Relaxed surfaces of CaPt3 (Pm-3m)

Miller indices refer to the conventional cell with roughly a = 4.1 Å. A slab's termination, or an adsorbate's site, needn't be the most stable one. Unless it was free, the lattice is the bulk crystal's, which may come from another functional.

A (111) slab (7 Ca and 21 Pt atoms), relaxed in r2SCAN:
28
Lattice="5.7525 0 0 2.8762 4.9818 0 0 0 29.1107" pbc="T T F"
Ca 0 0 7.076
Pt 4.335 2.503 7.623
Pt 7.17 2.503 7.623
Pt 5.752 4.958 7.623
Pt 1.409 0.814 9.865
Pt 4.343 0.814 9.865
Ca 5.752 3.321 9.932
Pt 2.876 3.354 9.865
Ca 2.876 1.661 12.199
Pt 5.752 1.652 12.229
Pt 4.307 4.156 12.229
Pt 7.198 4.156 12.229
Ca 0 0 14.555
Pt 2.876 0 14.555
Pt 1.438 2.491 14.555
Pt 4.314 2.491 14.555
Pt 1.431 0.826 16.882
Pt 4.321 0.826 16.882
Pt 2.876 3.329 16.882
Ca 5.752 3.321 16.912
Pt 5.752 1.627 19.245
Ca 2.876 1.661 19.178
Pt 4.286 4.168 19.245
Pt 7.219 4.168 19.245
Pt 2.876 0.024 21.488
Pt 1.459 2.479 21.488
Pt 4.293 2.479 21.488
Ca 0 0 22.035

A (210) slab (14 Ca and 42 Pt atoms), relaxed in r2SCAN:
56
Lattice="8.1352 0 0 0 9.0955 0 0 0 27.7537" pbc="T T F"
Pt 8.063 3.191 7.636
Ca 8.063 5.926 8.059
Ca 3.996 5.394 8.206
Pt 1.479 1.245 8.289
Pt 6.512 1.245 8.29
Pt 2.737 8.189 8.82
Pt 5.253 8.189 8.82
Pt 1.878 3.727 9.292
Pt 6.113 3.727 9.292
Pt 8.063 8.281 9.445
Ca 3.996 1.704 9.797
Pt 1.856 6.238 10.221
Pt 6.136 6.239 10.221
Ca 8.063 1.908 10.481
Pt 3.996 4.454 10.948
Pt 1.903 0.022 11.248
Pt 6.088 0.022 11.248
Pt 8.063 4.61 11.209
Ca 3.996 7.286 11.794
Pt 2.077 2.746 12.065
Pt 5.914 2.746 12.065
Ca 8.063 7.256 12.161
Pt 3.996 0.911 12.836
Pt 1.998 5.442 12.953
Pt 5.993 5.442 12.953
Pt 8.063 0.89 13.155
Ca 3.996 3.639 13.898
Ca 8.063 3.638 13.855
Pt 1.962 8.186 13.877
Pt 6.03 8.186 13.877
Pt 3.996 6.387 14.599
Pt 1.925 1.834 14.801
Pt 6.066 1.834 14.801
Pt 8.063 6.365 14.918
Ca 3.996 0.02 15.593
Pt 1.846 4.53 15.689
Pt 6.145 4.53 15.689
Ca 8.063 9.086 15.96
Pt 3.996 2.667 16.544
Pt 2.02 7.254 16.506
Pt 5.971 7.254 16.506
Pt 8.063 2.822 16.806
Ca 3.996 5.369 17.273
Pt 2.068 1.038 17.533
Pt 5.923 1.038 17.533
Ca 8.063 5.572 17.957
Pt 3.995 8.091 18.308
Pt 2.046 3.55 18.462
Pt 5.946 3.55 18.462
Pt 1.186 8.183 18.934
Pt 6.805 8.183 18.933
Ca 8.063 1.882 19.548
Pt 2.444 6.032 19.464
Pt 5.547 6.032 19.464
Ca 3.996 1.351 19.695
Pt 3.996 4.086 20.117

A (221) slab (8 Ca and 24 Pt atoms), relaxed in r2SCAN:
32
Lattice="5.7525 0 0 2.8762 8.6287 0 0 0 25.867" pbc="T T F"
Pt 5.441 1.179 7.881
Ca 5.694 7.656 7.915
Pt 2.816 7.341 8.412
Ca 2.821 2.735 8.953
Pt 4.275 5.259 9.024
Pt 7.116 5.256 9.021
Pt 5.712 3.037 9.58
Pt 4.204 0.429 10.148
Pt 1.344 0.467 10.092
Pt 5.668 6.766 10.953
Ca 2.803 6.655 11.092
Pt 4.218 4.264 11.626
Pt 7.127 4.267 11.631
Pt 2.779 1.918 12.006
Ca 5.663 1.886 12.221
Pt 4.232 8.149 12.946
Pt 7.108 8.15 12.921
Ca 5.663 5.784 13.646
Pt 2.779 5.752 13.861
Pt 1.374 3.403 14.236
Pt 4.218 3.406 14.241
Ca 2.803 1.015 14.775
Pt 5.668 0.904 14.914
Pt 4.204 7.241 15.719
Pt 7.096 7.203 15.775
Pt 5.712 4.633 16.287
Pt 1.364 2.414 16.846
Pt 4.275 2.411 16.843
Ca 2.821 4.935 16.914
Pt 2.816 0.329 17.455
Ca 5.694 0.014 17.952
Pt 5.441 6.491 17.986

A (110) slab (10 Ca and 30 Pt atoms), relaxed in r2SCAN:
40
Lattice="5.7525 0 0 0 8.1352 0 0 0 29.4012" pbc="T T F"
Pt 1.543 6.101 7.818
Pt 4.21 6.101 7.818
Ca 0 0.166 8.673
Ca 0 3.902 8.673
Pt 2.876 0.075 9.079
Pt 2.876 3.992 9.079
Pt 1.438 2.034 10.334
Pt 4.314 2.034 10.334
Pt 1.383 6.101 10.464
Pt 4.369 6.101 10.464
Pt 0 0.051 11.743
Pt 0 4.016 11.743
Ca 2.876 0.019 11.863
Ca 2.876 4.049 11.863
Pt 1.429 6.101 13.233
Pt 4.324 6.101 13.233
Pt 1.416 2.034 13.303
Pt 4.336 2.034 13.303
Ca 0 0 14.701
Pt 2.876 0 14.701
Ca 0 4.068 14.701
Pt 2.876 4.068 14.701
Pt 1.416 6.101 16.099
Pt 4.336 6.101 16.099
Pt 1.429 2.034 16.168
Pt 4.324 2.034 16.168
Ca 2.876 4.086 17.538
Ca 2.876 8.116 17.538
Pt 0 4.119 17.658
Pt 0 8.084 17.658
Pt 1.383 2.034 18.938
Pt 4.369 2.034 18.938
Pt 1.438 6.101 19.067
Pt 4.314 6.101 19.067
Pt 2.876 4.143 20.322
Pt 2.876 8.06 20.322
Ca 0 4.234 20.728
Ca 0 7.969 20.728
Pt 1.543 2.034 21.583
Pt 4.21 2.034 21.583

A (211) slab (28 Ca and 84 Pt atoms), relaxed in r2SCAN with the first 40 atoms held:
112
Lattice="11.505 0 0 5.7525 14.0907 0 0 0 26.6442" pbc="T T F"
Pt 2.876 2.348 11.661
Ca 5.752 2.348 11.661
Pt 8.629 2.348 11.661
Ca 11.505 2.348 11.661
Ca 5.752 9.394 11.661
Pt 8.629 9.394 11.661
Ca 11.505 9.394 11.661
Pt 14.381 9.394 11.661
Pt 1.438 0 12.492
Pt 4.314 0 12.492
Pt 7.191 0 12.492
Pt 10.067 0 12.492
Pt 4.314 7.045 12.492
Pt 7.191 7.045 12.492
Pt 10.067 7.045 12.492
Pt 12.943 7.045 12.492
Ca 2.876 4.697 13.322
Pt 5.752 4.697 13.322
Ca 8.629 4.697 13.322
Pt 11.505 4.697 13.322
Pt 5.752 11.742 13.322
Ca 8.629 11.742 13.322
Pt 11.505 11.742 13.322
Ca 14.381 11.742 13.322
Pt 1.438 2.348 14.152
Pt 4.314 2.348 14.152
Pt 7.191 2.348 14.152
Pt 10.067 2.348 14.152
Pt 4.314 9.394 14.152
Pt 7.191 9.394 14.152
Pt 10.067 9.394 14.152
Pt 12.943 9.394 14.152
Ca 0 0 14.983
Pt 2.876 0 14.983
Ca 5.752 0 14.983
Pt 8.629 0 14.983
Pt 2.876 7.045 14.983
Ca 5.752 7.045 14.983
Pt 8.629 7.045 14.983
Ca 11.505 7.045 14.983
Pt 8.025 13.542 7.073
Ca 11.679 10.979 7.352
Pt 3.595 1.792 7.494
Pt 13.186 13.531 7.478
Pt 10.53 13.476 7.639
Pt 15.812 13.993 7.748
Ca 5.887 11.654 7.946
Pt 0.925 1.441 8.079
Ca 5.251 4.406 8.236
Pt 6.121 1.597 8.342
Ca 11.634 4.484 8.254
Pt 8.808 11.511 8.502
Pt 14.434 11.564 8.542
Pt 10.195 2.234 9.161
Pt 7.841 3.222 9.216
Pt 2.598 3.328 9.206
Pt 10.122 9.3 9.211
Pt 4.395 9.41 9.211
Pt 7.175 9.384 9.237
Pt 12.898 9.36 9.235
Ca 8.57 6.901 9.623
Ca 14.33 7.003 9.685
Ca 2.866 0.154 9.85
Pt 5.675 7.125 9.916
Pt 11.434 7.051 9.949
Ca 8.495 0.071 10.004
Pt 11.47 13.809 10.115
Pt 17.192 13.973 10.065
Pt 10.002 4.636 10.677
Pt 4.172 4.773 10.83
Pt 7.195 11.772 10.814
Pt 12.822 4.843 10.882
Pt 6.921 4.903 10.853
Pt 10.061 11.708 10.876
Pt 12.946 11.677 10.873
Pt 15.85 11.744 10.864
Pt 6.921 4.491 15.791
Pt 4.172 4.621 15.814
Pt 12.822 4.551 15.763
Pt 10.097 11.74 15.78
Pt 12.947 11.712 15.83
Pt 7.194 11.808 15.771
Pt 15.814 11.777 15.768
Pt 10.002 4.758 15.967
Pt 5.717 9.675 16.529
Ca 8.495 9.323 16.64
Pt 11.44 9.511 16.579
Pt 5.675 2.269 16.728
Pt 11.434 2.343 16.695
Ca 14.371 9.24 16.794
Ca 2.825 2.39 16.959
Ca 8.57 2.493 17.021
Pt 1.393 0.034 17.41
Pt 7.175 0.01 17.408
Pt 10.122 0.094 17.433
Pt 2.598 6.066 17.438
Pt 7.841 6.171 17.428
Pt 10.147 14.075 17.434
Pt 10.195 7.16 17.483
Pt 8.681 11.921 18.102
Pt 14.561 11.973 18.142
Pt 6.121 7.796 18.302
Ca 11.634 4.91 18.39
Ca 5.251 4.987 18.408
Pt 12.429 7.953 18.565
Ca 11.64 11.831 18.698
Pt 10.06 9.491 18.896
Pt 4.778 10.008 19.005
Pt 3.595 7.601 19.15
Pt 7.433 9.953 19.167
Ca 5.926 12.505 19.292
Pt 13.777 9.942 19.571
